Relaxed point defects in TiRhSb (F-43m)

Each is one defect in a periodic cell, named by the atoms that it adds and removes. Nearby atoms may have rearranged, and its site needn't be the most stable one. Unless it was free, the lattice is the bulk crystal's, which may come from another functional.

One interstitial H atom (HRh16Sb16Ti16, charge +1), relaxed in r2SCAN:
49
Lattice="-6.1047 6.1047 -6.1047 6.1047 6.1047 -6.1047 -6.1047 -6.1047 -6.1047" pbc="T T T"
Ti -6.115 3.06 -15.253
Rh -4.58 4.601 -13.752
Rh -7.645 1.543 -13.749
H -1.55 9.359 -13.749
Ti -6.118 0.015 -12.218
Sb -3.069 0.018 -12.22
Sb -6.112 3.07 -12.234
Ti -3.061 3.069 -12.226
Sb -3.056 6.138 -12.231
Rh -7.644 -1.503 -10.687
Rh -4.596 1.547 -10.694
Rh -1.539 4.6 -10.705
Sb -9.166 -3.038 -9.167
Ti -6.12 -3.036 -9.166
Sb -3.072 -3.035 -9.16
Ti -9.177 0.01 -9.179
Sb -6.124 0.032 -9.16
Ti -3.067 0.014 -9.168
Sb -0.021 0.01 -9.167
Ti -6.078 3.093 -9.21
Sb -3.058 3.07 -9.175
Ti -0.034 3.063 -9.172
Ti -3.064 6.119 -9.173
Sb -0.017 6.115 -9.163
Rh -4.6 -1.506 -7.643
Rh -1.539 1.545 -7.645
Rh -7.64 1.631 -7.642
Rh -4.587 4.586 -7.648
Rh 1.509 4.586 -7.641
Sb -6.123 -3.039 -6.122
Ti -3.065 -3.042 -6.138
Ti -6.105 0.005 -6.106
Sb -3.056 0.009 -6.123
Ti -0.007 0.015 -6.118
Ti -3.041 3.061 -6.115
Sb -0.022 3.071 -6.114
Ti 3.003 3.094 -6.076
Sb -3.064 6.115 -6.124
Sb -6.036 3.077 -6.037
Rh -4.611 -4.591 -4.609
Rh -1.533 -1.52 -4.598
Rh -4.57 1.509 -4.574
Rh 1.517 1.548 -4.597
Rh 4.56 4.584 -4.585
Sb -3.14 -3.027 -3.141
Ti -3.058 0.007 -3.058
Sb -0.01 0.019 -3.068
Rh -1.539 1.535 -1.539
Ti -0.016 0.01 -0.016

One interstitial H atom (HRh16Sb16Ti16, charge -1), loosely relaxed in r2SCAN:
49
Lattice="-6.1047 6.1047 -6.1047 6.1047 6.1047 -6.1047 -6.1047 -6.1047 -6.1047" pbc="T T T"
Sb -3.085 3.086 -15.287
Sb -6.092 6.095 -15.244
Rh -7.633 1.521 -13.72
Rh -4.581 4.581 -13.718
Rh -1.522 7.63 -13.718
Sb -9.2 0.008 -12.202
Ti -6.121 0.001 -12.209
Ti -3.045 3.045 -12.214
Sb -6.106 3.056 -12.198
Sb -3.057 6.107 -12.197
Ti -0.005 6.12 -12.206
Ti -3.059 9.147 -12.188
Ti -0.146 0.134 -12.076
H -1.138 1.138 -11.072
Rh -7.633 -1.51 -10.689
Rh -4.583 1.518 -10.692
Rh -1.52 4.581 -10.693
Rh 1.508 7.631 -10.687
Rh -10.63 1.576 -10.633
Rh -1.574 10.628 -10.64
Ti -9.148 0.023 -9.15
Sb -6.106 0.012 -9.155
Ti -3.045 -0.004 -9.165
Sb -3.033 3.032 -9.179
Ti 0.002 3.044 -9.166
Ti -6.091 3.059 -9.151
Sb -0.013 6.106 -9.153
Ti -0.025 9.147 -9.152
Sb -3.085 -3.077 -9.125
Sb 3.081 3.084 -9.126
Ti -3.061 6.091 -9.149
Rh -4.527 4.536 -7.674
Rh -4.582 -1.508 -7.629
Rh -1.519 1.518 -7.629
Rh 1.507 4.58 -7.631
Sb -6.092 -3.034 -6.115
Ti -3.044 -3.045 -6.082
Sb -3.057 0.013 -6.104
Ti -0.005 0.004 -6.09
Sb -6.104 3.096 -6.105
Ti -3.061 3.062 -6.119
Sb -0.012 3.057 -6.104
Sb 3.029 6.094 -6.116
Rh -1.523 -1.508 -4.58
Rh 1.508 1.524 -4.579
Ti -3.059 0.023 -3.064
Ti -0.025 3.058 -3.063
Sb 0 0.001 -3.009
Rh -1.574 1.571 -1.582

One interstitial H atom (HRh16Sb16Ti16, atomic moments summing to 0.8 μB), relaxed in r2SCAN:
49
Lattice="-6.1047 6.1047 -6.1047 6.1047 6.1047 -6.1047 -6.1047 -6.1047 -6.1047" pbc="T T T"
Ti -6.121 3.054 -15.251
Sb -3.076 3.078 -15.271
Ti -3.052 6.122 -15.25
Sb -6.093 6.102 -15.243
Rh -7.638 1.529 -13.721
Rh -4.583 4.582 -13.716
Rh -1.531 7.638 -13.719
Sb -9.18 0.003 -12.207
Ti -6.12 0.006 -12.204
Sb -6.113 3.06 -12.195
Ti -3.056 3.057 -12.217
Sb -3.062 6.113 -12.195
Ti -0.009 6.119 -12.202
Ti -0.067 0.064 -12.145
H -1.114 1.061 -11.15
Rh -7.638 -1.51 -10.681
Rh -4.582 1.523 -10.687
Rh -1.525 4.582 -10.687
Rh 1.511 7.638 -10.679
Ti -6.121 -3.041 -9.157
Sb -6.113 0.015 -9.151
Ti -3.056 -0.007 -9.153
Sb -3.043 3.041 -9.17
Ti -6.107 3.057 -9.153
Ti 0.004 3.057 -9.153
Ti -3.057 6.107 -9.152
Sb -0.014 6.114 -9.151
Ti 3.042 6.122 -9.158
Sb -3.076 -3.06 -9.132
Sb 3.063 3.077 -9.133
Sb -6.101 6.104 -9.134
Rh -4.583 -1.506 -7.628
Rh -1.525 1.524 -7.628
Rh -4.557 4.561 -7.649
Rh 1.504 4.581 -7.629
Sb -6.093 -3.033 -6.109
Ti -3.052 -3.04 -6.088
Sb -3.062 0.015 -6.098
Ti -0.009 0.008 -6.091
Sb -6.102 3.076 -6.106
Ti -3.057 3.059 -6.103
Sb -0.014 3.06 -6.097
Ti 3.042 3.052 -6.089
Sb 3.031 6.096 -6.114
Rh -1.531 -1.509 -4.572
Rh 1.511 1.532 -4.572
Rh -4.547 -4.546 -4.547
Rh 4.548 4.549 -4.548
Rh -1.556 1.558 -1.556
